Orthorhombic Sc2ZrAs2S2 from first principles

The formula and the starting structure were drawn at random, so another structure may well be more stable.

How was it computed?
PBEsol: plane-wave DFT (Quantum ESPRESSO), gave the structure
SevenNet-l3i5: machine-learned potential, relaxed for itself

Computing times, on virtual CPUs of a shared server
Method | k-points | One run
PBEsol (Quantum ESPRESSO) | 7×7×7 | 1.9 min on 4 CPUs
rSCAN (VASP) | 7×7×7 | not given
SevenNet-l3i5 | n/a | under 1 s on 1 CPU
One run is the wall time to compute the 7-atom cell from scratch, at fixed geometry with those k-points, plus any analysis of its bands, orbitals and charges, which differs between methods.

The density of states is a broadened average over interpolated bands, and can be 20% or more from the value at the Fermi level itself. The formation energy's elemental references include the S8 molecule.

Where are the atoms?
data_Sc2ZrAs2S2
_symmetry_space_group_name_H-M 'Pmmm'
_symmetry_Int_Tables_number 47
_cell_length_a 5.165
_cell_length_b 5.272
_cell_length_c 5.301
_cell_angle_alpha 90
_cell_angle_beta 90
_cell_angle_gamma 90
loop_
_atom_site_label
_atom_site_fract_x
_atom_site_fract_y
_atom_site_fract_z
S1 0 0 0
S2 0 0.5 0.5
Sc1 0.5 0.5 0.5
Sc2 0 0 0.5
As1 0.5 0.5 0
As2 0.5 0 0.5
Zr1 0.5 0 0

What is known of its stability?
At 0 K, SevenNet-l3i5 finds no imaginary vibration in a supercell of 56 atoms.

What does the calculation predict?
Property | Method and value
Formation energy (eV/atom) | PBEsol gives −1.382, SevenNet-l3i5 gives −1.341
Volume per atom (Å³) | PBEsol gives 20.62, SevenNet-l3i5 gives 21.57
Bulk modulus (GPa) | SevenNet-l3i5 gives 88
Density of states at E_F (states/eV per atom) | PBEsol gives 0.39

It has no band gap in PBEsol, and the states at the Fermi level are mainly As p, Sc d and S p.